Relaxed surfaces of BaV2O6 (Pbam)

Miller indices refer to the conventional cell with roughly a = 6.0 Å, b = 10.1 Å, c = 3.6 Å. A slab's termination, or an adsorbate's site, needn't be the most stable one. Unless it was free, the lattice is the bulk crystal's, which may come from another functional.

A (111) slab (8 Ba, 48 O and 16 V atoms), relaxed in r2SCAN+rVV10 with the first 30 atoms held:
72
Lattice="7.3441 0 0 1.6383 10.7299 0 0 0 27.357" pbc="T T F"
O 2.18 2.38 11.506
O 0.845 5.092 11.565
V 7.624 6.644 11.711
V 3.364 1.244 11.83
O 6.672 8.814 11.823
Ba 6.921 2.751 12.213
Ba 4.068 8.116 12.213
V 3.133 4.259 12.597
O 1.464 7.419 12.603
V 7.855 9.588 12.715
O 5.652 0.411 12.861
O 4.317 3.122 12.921
O 6.272 6.381 12.93
O 3.698 5.638 13.323
O 3.078 0.818 13.596
O 1.781 3.813 13.761
O 2.799 9.723 14.034
O 0.542 1.509 14.436
O 7.569 8.98 14.427
O 6.551 4.221 14.496
V 5.986 5.773 14.642
V 1.726 0.373 14.76
O 5.033 7.942 14.754
Ba 5.282 1.88 15.144
Ba 2.429 7.245 15.144
V 1.495 3.387 15.527
O 7.169 6.548 15.534
V 6.217 8.717 15.646
O 5.652 10.269 15.792
O 2.678 2.251 15.851
O 1.908 7.115 7.59
O 5.344 1.176 7.994
O 4.182 5.699 8.381
O 3.482 2.946 8.58
O 2.094 0.126 8.693
O 8.665 9.664 8.828
Ba 1.51 4.578 8.941
V 1.961 8.013 8.949
V 4.922 2.328 9.052
Ba 5.99 9.548 9.171
O 5.986 3.825 9.428
O 3.495 8.261 9.614
V 4.868 5.237 9.756
V 2.558 10.676 9.827
O 7.556 1.417 9.956
O 8.196 7.148 9.999
O 5.782 6.5 10.39
O 4.706 1.518 10.646
O 3.495 4.778 10.84
O 4.293 10.614 11.121
O 1.836 9.823 11.545
O 4.661 5.539 15.812
O 2.204 4.748 16.236
O 3.002 10.583 16.518
O 7.497 3.114 16.711
O 8.059 8.862 16.967
O 4.646 3.214 17.401
O 5.645 8.213 17.358
V 3.939 4.686 17.53
V 1.629 10.124 17.601
O 3.002 7.101 17.743
O 6.217 0.806 17.929
Ba 7.851 5.813 18.186
V 7.281 2.304 18.305
Ba 3.349 0.053 18.416
V 4.536 7.348 18.408
O 5.176 5.697 18.529
O 2.765 4.506 18.664
O 1.376 1.686 18.777
O 2.315 9.662 18.976
O 6.859 3.455 19.363
O 4.589 8.246 19.767

A (111) slab (8 Ba, 48 O and 16 V atoms), relaxed in r2SCAN+rVV10 with the first 32 atoms held:
72
Lattice="7.3441 0 0 1.6383 10.7299 0 0 0 27.6883" pbc="T T F"
O 3.819 3.252 11.671
O 2.483 5.963 11.731
O 3.501 10.723 11.662
V 1.918 7.516 11.877
V 5.002 2.115 11.995
O 8.31 9.685 11.989
Ba 1.215 3.623 12.379
Ba 5.706 8.988 12.379
V 4.771 5.13 12.762
O 3.102 8.29 12.769
V 2.149 10.46 12.881
O 7.29 1.282 13.027
O 5.955 3.994 13.086
O 7.911 7.252 13.095
O 5.336 6.51 13.488
O 4.716 1.689 13.761
O 3.419 4.685 13.927
O 4.437 10.594 14.2
O 2.18 2.38 14.602
O 1.863 9.852 14.593
O 0.845 5.092 14.662
V 7.624 6.644 14.807
V 3.364 1.244 14.926
O 6.672 8.814 14.92
Ba 6.921 2.751 15.309
Ba 4.068 8.116 15.309
V 3.133 4.259 15.693
O 1.464 7.419 15.699
V 7.855 9.588 15.812
O 5.652 0.411 15.957
O 4.317 3.122 16.017
O 6.272 6.381 16.026
O 3.387 7.796 7.777
O 0.835 3.417 7.97
O 6.178 1.742 8.27
O 5.743 4.437 8.646
O 2.545 10.356 8.867
V 6.946 2.996 8.979
O 3.303 1.048 9.123
Ba 3.137 3.95 9.144
V 3.199 8.664 9.109
O 6.603 7.198 9.241
Ba 7.121 10.116 9.161
V 6.345 5.677 9.786
O 4.655 9.067 9.847
V 1.941 0.624 9.951
O 1.158 2.104 10.083
O 1.907 7.996 10.135
O 7.79 4.943 10.226
O 6.223 2.667 10.854
O 5.06 5.681 11.014
O 4.584 0.643 11.343
O 3.552 5.731 16.346
O 3.075 0.693 16.674
O 1.912 3.707 16.834
O 0.345 1.431 17.462
O 6.977 4.27 17.605
O 7.867 9.108 17.553
V 6.195 5.75 17.737
O 5.118 8.037 17.842
V 1.79 0.697 17.902
O 3.171 9.906 18.447
Ba 4.998 2.424 18.545
Ba 2.652 6.988 18.528
O 4.832 5.326 18.565
V 6.575 8.44 18.579
V 1.189 3.378 18.71
O 7.229 6.747 18.821
O 2.392 1.937 19.043
O 1.957 4.632 19.418
O 7.3 2.957 19.719
O 6.386 9.308 19.911

A (101) slab (8 Ba, 48 O and 16 V atoms), relaxed in r2SCAN+rVV10 with the first 30 atoms held:
72
Lattice="7.3441 0 0 0 10.2851 0 0 0 28.8636" pbc="T T F"
Ba 4.068 0 12.139
V 0.28 8.731 12.077
V 0.511 1.554 12.201
O 0.845 7.202 12.38
O 4.716 3.683 12.486
O 1.464 9.728 12.711
O 2.18 4.585 13.095
O 6.272 8.826 13.32
O 2.799 2.059 13.427
V 3.133 6.697 13.606
V 3.364 3.588 13.729
Ba 6.921 5.143 13.667
O 3.698 8.226 13.908
O 0.225 1.459 14.015
O 4.317 5.7 14.24
O 5.033 0.557 14.624
O 1.781 6.602 14.849
O 5.652 3.083 14.955
V 5.986 8.731 15.134
Ba 2.429 0 15.196
V 6.217 1.554 15.258
O 6.551 7.202 15.437
O 3.078 3.683 15.544
O 7.169 9.728 15.768
O 0.542 4.585 16.153
O 4.634 8.826 16.378
O 1.161 2.059 16.484
Ba 5.282 5.143 16.725
V 1.495 6.697 16.663
V 1.726 3.588 16.787
O 3.701 1.096 8.095
O 1.249 10.28 8.268
O 1.606 2.701 8.574
O 1.625 7.299 8.633
Ba 6.173 0.891 8.918
V 2.374 1.337 9.052
V 1.557 8.821 9.25
O 4.908 7.48 9.425
O 6.159 3.356 9.814
O 3.805 4.808 9.914
Ba 1.053 4.974 10.039
O 2.952 9.254 10.008
O 0.084 8.877 10.317
O 3.936 2.096 10.369
V 4.587 6.368 10.533
V 4.754 3.52 10.686
O 1.64 1.213 10.839
O 6.027 5.78 11.16
O 6.461 0.818 11.578
O 3.42 6.818 11.781
O 0.292 3.17 11.99
O 1.714 8.312 16.874
O 5.93 1.675 17.083
O 2.889 5.96 17.286
O 3.322 0.638 17.703
O 0.366 6.356 18.024
V 4.596 8.662 18.178
V 4.763 1.225 18.33
O 1.921 3.734 18.547
O 5.414 7.238 18.495
Ba 0.952 10.117 18.824
O 6.398 4.112 18.856
O 5.545 9.951 18.95
O 3.191 8.498 19.05
O 4.442 2.337 19.439
V 0.449 3.678 19.614
V 6.976 6.48 19.812
Ba 3.177 6.034 19.946
O 0.381 2.157 20.231
O 0.4 7.843 20.29
O 0.756 5.137 20.596
O 5.648 6.239 20.769
